Relaxed structures from a DFT study of cyclo[CCH2CH2CHCCH2CH2CH] adsorbed on Ir(111)

They can include metastable forms and reference structures, such as a clean host or a free molecule. Learned potentials proposed many of the starting structures, and made any amorphous part.

A slab (C8H10Ir96), relaxed in rev-vdW-DF2 with the first 64 atoms held:
114
Lattice="10.9144 0 0 -5.4572 9.4522 0 0 0 27.5" pbc="T T F"
Ir 1.364 0.788 6
Ir 4.093 0.788 6
Ir 6.822 0.788 6
Ir 9.55 0.788 6
Ir 0 3.151 6
Ir 2.729 3.151 6
Ir 5.457 3.151 6
Ir 8.186 3.151 6
Ir -1.364 5.514 6
Ir 1.364 5.514 6
Ir 4.093 5.514 6
Ir 6.822 5.514 6
Ir -2.729 7.877 6
Ir 0 7.877 6
Ir 2.729 7.877 6
Ir 5.457 7.877 6
Ir 0 0 8.228
Ir 2.729 0 8.228
Ir 5.457 0 8.228
Ir 8.186 0 8.228
Ir -1.364 2.363 8.228
Ir 1.364 2.363 8.228
Ir 4.093 2.363 8.228
Ir 6.822 2.363 8.228
Ir -2.729 4.726 8.228
Ir 0 4.726 8.228
Ir 2.729 4.726 8.228
Ir 5.457 4.726 8.228
Ir -4.093 7.089 8.228
Ir -1.364 7.089 8.228
Ir 1.364 7.089 8.228
Ir 4.093 7.089 8.228
Ir 0 1.575 10.456
Ir 2.729 1.575 10.456
Ir 5.457 1.575 10.456
Ir 8.186 1.575 10.456
Ir -1.364 3.938 10.456
Ir 1.364 3.938 10.456
Ir 4.093 3.938 10.456
Ir 6.822 3.938 10.456
Ir -2.729 6.301 10.456
Ir 0 6.301 10.456
Ir 2.729 6.301 10.456
Ir 5.457 6.301 10.456
Ir -4.093 8.665 10.456
Ir -1.364 8.665 10.456
Ir 1.364 8.665 10.456
Ir 4.093 8.665 10.456
Ir 1.364 0.788 12.684
Ir 4.093 0.788 12.684
Ir 6.822 0.788 12.684
Ir 9.55 0.788 12.684
Ir 0 3.151 12.684
Ir 2.729 3.151 12.684
Ir 5.457 3.151 12.684
Ir 8.186 3.151 12.684
Ir -1.364 5.514 12.684
Ir 1.364 5.514 12.684
Ir 4.093 5.514 12.684
Ir 6.822 5.514 12.684
Ir -2.729 7.877 12.684
Ir 0 7.877 12.684
Ir 2.729 7.877 12.684
Ir 5.457 7.877 12.684
Ir 0.003 0.002 14.896
Ir 8.184 0.015 14.896
Ir 1.369 2.35 14.899
Ir -1.364 2.368 14.893
Ir 4.105 2.353 14.9
Ir 6.83 2.377 14.922
Ir -0.006 4.716 14.902
Ir 2.738 4.72 14.901
Ir 5.48 4.724 14.911
Ir 8.186 4.718 14.904
Ir -4.087 7.093 14.877
Ir -1.37 7.089 14.917
Ir 1.357 7.09 14.897
Ir 4.104 7.092 14.892
Ir -2.716 9.431 14.918
Ir -0.008 9.45 14.913
Ir 5.414 6.295 17.046
Ir 0.018 1.57 17.079
Ir 2.74 1.577 17.084
Ir 5.461 1.569 17.093
Ir 8.207 1.573 17.077
Ir 1.406 3.914 17.074
Ir 4.107 3.917 17.085
Ir 0.094 6.304 17.056
Ir 2.748 6.304 17.071
Ir 1.393 8.674 17.082
Ir 4.095 8.675 17.069
Ir -1.336 3.948 17.163
Ir -2.701 6.297 17.171
Ir -4.08 8.643 17.162
Ir 6.807 3.936 17.253
Ir -1.315 8.654 17.254
C -2.033 5.069 18.751
C -3.379 7.521 18.752
H -0.039 5.812 19.125
H 5.536 6.795 19.148
C 7.598 4.483 19.221
C -2.097 8.112 19.228
H 7.726 3.495 19.699
C -1.028 5.759 19.667
C 6.531 6.837 19.674
H -2.232 9.096 19.712
C 6.829 5.405 20.171
C -1.328 7.186 20.173
H 5.872 4.934 20.45
H -0.798 5.096 20.524
H 6.329 7.497 20.541
H -0.372 7.654 20.459
H 7.429 5.459 21.1
H -1.929 7.124 21.101

A slab (C8H10Ir96), relaxed in rev-vdW-DF2 with the first 64 atoms held:
114
Lattice="10.9144 0 0 -5.4572 9.4522 0 0 0 27.5" pbc="T T F"
Ir 1.364 0.788 6
Ir 4.093 0.788 6
Ir 6.822 0.788 6
Ir 9.55 0.788 6
Ir 0 3.151 6
Ir 2.729 3.151 6
Ir 5.457 3.151 6
Ir 8.186 3.151 6
Ir -1.364 5.514 6
Ir 1.364 5.514 6
Ir 4.093 5.514 6
Ir 6.822 5.514 6
Ir -2.729 7.877 6
Ir 0 7.877 6
Ir 2.729 7.877 6
Ir 5.457 7.877 6
Ir 0 0 8.228
Ir 2.729 0 8.228
Ir 5.457 0 8.228
Ir 8.186 0 8.228
Ir -1.364 2.363 8.228
Ir 1.364 2.363 8.228
Ir 4.093 2.363 8.228
Ir 6.822 2.363 8.228
Ir -2.729 4.726 8.228
Ir 0 4.726 8.228
Ir 2.729 4.726 8.228
Ir 5.457 4.726 8.228
Ir -4.093 7.089 8.228
Ir -1.364 7.089 8.228
Ir 1.364 7.089 8.228
Ir 4.093 7.089 8.228
Ir 0 1.575 10.456
Ir 2.729 1.575 10.456
Ir 5.457 1.575 10.456
Ir 8.186 1.575 10.456
Ir -1.364 3.938 10.456
Ir 1.364 3.938 10.456
Ir 4.093 3.938 10.456
Ir 6.822 3.938 10.456
Ir -2.729 6.301 10.456
Ir 0 6.301 10.456
Ir 2.729 6.301 10.456
Ir 5.457 6.301 10.456
Ir -4.093 8.665 10.456
Ir -1.364 8.665 10.456
Ir 1.364 8.665 10.456
Ir 4.093 8.665 10.456
Ir 1.364 0.788 12.684
Ir 4.093 0.788 12.684
Ir 6.822 0.788 12.684
Ir 9.55 0.788 12.684
Ir 0 3.151 12.684
Ir 2.729 3.151 12.684
Ir 5.457 3.151 12.684
Ir 8.186 3.151 12.684
Ir -1.364 5.514 12.684
Ir 1.364 5.514 12.684
Ir 4.093 5.514 12.684
Ir 6.822 5.514 12.684
Ir -2.729 7.877 12.684
Ir 0 7.877 12.684
Ir 2.729 7.877 12.684
Ir 5.457 7.877 12.684
Ir 0.009 0.004 14.895
Ir 2.744 0.017 14.912
Ir 5.471 0.008 14.899
Ir 8.191 0.014 14.9
Ir 4.098 2.35 14.898
Ir 1.37 2.355 14.902
Ir 9.542 2.355 14.9
Ir -0.01 4.707 14.887
Ir 2.736 4.716 14.889
Ir 5.465 4.708 14.907
Ir 8.175 4.705 14.907
Ir -4.085 7.09 14.894
Ir -1.364 7.1 14.922
Ir 1.367 7.088 14.884
Ir 4.104 7.088 14.897
Ir 6.807 2.348 14.954
Ir 4.079 3.998 17.046
Ir 1.417 8.578 17.049
Ir 0.024 1.563 17.084
Ir -1.343 3.933 17.068
Ir 1.36 3.935 17.067
Ir -2.719 6.289 17.077
Ir 0.02 6.261 17.076
Ir 2.737 6.295 17.068
Ir 5.483 6.317 17.081
Ir -1.349 8.585 17.089
Ir -4.092 8.662 17.08
Ir 4.123 8.651 17.08
Ir 2.753 1.614 17.208
Ir 8.227 1.565 17.187
Ir 6.809 3.969 17.185
Ir 5.516 1.478 17.355
C 4.011 1.8 18.843
C 7.038 1.809 18.834
H -1.523 9.097 19.049
H 3.739 3.927 19.125
C 4.618 0.541 19.176
C 6.806 3.232 19.196
H 2.108 9.299 19.551
C 4.194 3.052 19.678
H 7.702 3.688 19.656
C 7.037 0.741 19.923
C 5.612 3.485 20.13
C 5.605 0.327 20.313
H 5.563 4.565 20.344
H 3.533 2.983 20.565
H 0.138 8.718 20.6
H 7.606 1.111 20.796
H 5.851 2.996 21.094
H 5.243 0.896 21.187

A slab (C8H10Ir96), relaxed in rev-vdW-DF2 with the first 64 atoms held:
114
Lattice="10.9144 0 0 -5.4572 9.4522 0 0 0 27.5" pbc="T T F"
Ir 1.364 0.788 6
Ir 4.093 0.788 6
Ir 6.822 0.788 6
Ir 9.55 0.788 6
Ir 0 3.151 6
Ir 2.729 3.151 6
Ir 5.457 3.151 6
Ir 8.186 3.151 6
Ir -1.364 5.514 6
Ir 1.364 5.514 6
Ir 4.093 5.514 6
Ir 6.822 5.514 6
Ir -2.729 7.877 6
Ir 0 7.877 6
Ir 2.729 7.877 6
Ir 5.457 7.877 6
Ir 0 0 8.228
Ir 2.729 0 8.228
Ir 5.457 0 8.228
Ir 8.186 0 8.228
Ir -1.364 2.363 8.228
Ir 1.364 2.363 8.228
Ir 4.093 2.363 8.228
Ir 6.822 2.363 8.228
Ir -2.729 4.726 8.228
Ir 0 4.726 8.228
Ir 2.729 4.726 8.228
Ir 5.457 4.726 8.228
Ir -4.093 7.089 8.228
Ir -1.364 7.089 8.228
Ir 1.364 7.089 8.228
Ir 4.093 7.089 8.228
Ir 0 1.575 10.456
Ir 2.729 1.575 10.456
Ir 5.457 1.575 10.456
Ir 8.186 1.575 10.456
Ir -1.364 3.938 10.456
Ir 1.364 3.938 10.456
Ir 4.093 3.938 10.456
Ir 6.822 3.938 10.456
Ir -2.729 6.301 10.456
Ir 0 6.301 10.456
Ir 2.729 6.301 10.456
Ir 5.457 6.301 10.456
Ir -4.093 8.665 10.456
Ir -1.364 8.665 10.456
Ir 1.364 8.665 10.456
Ir 4.093 8.665 10.456
Ir 1.364 0.788 12.684
Ir 4.093 0.788 12.684
Ir 6.822 0.788 12.684
Ir 9.55 0.788 12.684
Ir 0 3.151 12.684
Ir 2.729 3.151 12.684
Ir 5.457 3.151 12.684
Ir 8.186 3.151 12.684
Ir -1.364 5.514 12.684
Ir 1.364 5.514 12.684
Ir 4.093 5.514 12.684
Ir 6.822 5.514 12.684
Ir -2.729 7.877 12.684
Ir 0 7.877 12.684
Ir 2.729 7.877 12.684
Ir 5.457 7.877 12.684
Ir 0.006 0.006 14.892
Ir 2.737 0.023 14.905
Ir 5.46 0.018 14.899
Ir 8.183 0.006 14.891
Ir 1.378 2.375 14.897
Ir 4.108 2.37 14.925
Ir 6.814 2.383 14.917
Ir 9.543 2.365 14.901
Ir -0.001 4.72 14.899
Ir 2.761 4.703 14.927
Ir 5.462 4.71 14.909
Ir 8.177 4.715 14.9
Ir -1.37 7.091 14.894
Ir 1.364 7.082 14.895
Ir 4.09 7.078 14.888
Ir 6.817 7.088 14.91
Ir 5.497 1.484 17.144
Ir -0.006 1.571 17.081
Ir 8.209 1.558 17.076
Ir -1.361 3.938 17.079
Ir 1.335 3.957 17.072
Ir -2.72 6.309 17.072
Ir 0 6.298 17.076
Ir 2.718 6.306 17.074
Ir 5.448 6.338 17.052
Ir -1.358 8.628 17.057
Ir 1.39 8.634 17.073
Ir -4.084 8.681 17.079
Ir 4.1 8.671 17.073
Ir 2.69 1.596 17.171
Ir 6.852 3.967 17.234
Ir 4.084 3.932 17.39
C 3.584 2.346 18.849
C 6.094 3.91 19.035
C 4.739 1.436 19.136
H 5.019 5.752 19.206
H 4.333 0.422 19.33
C 4.861 4.645 19.275
H 1.981 3.497 19.715
H 7.63 2.626 19.756
C 2.967 3.103 20.011
C 6.629 2.963 20.06
C 5.709 1.733 20.27
H 6.346 0.847 20.418
C 3.895 4.288 20.411
H 3.274 5.17 20.628
H 2.809 2.415 20.863
H 6.733 3.513 21.014
H 5.121 1.857 21.198
H 4.462 4.062 21.331
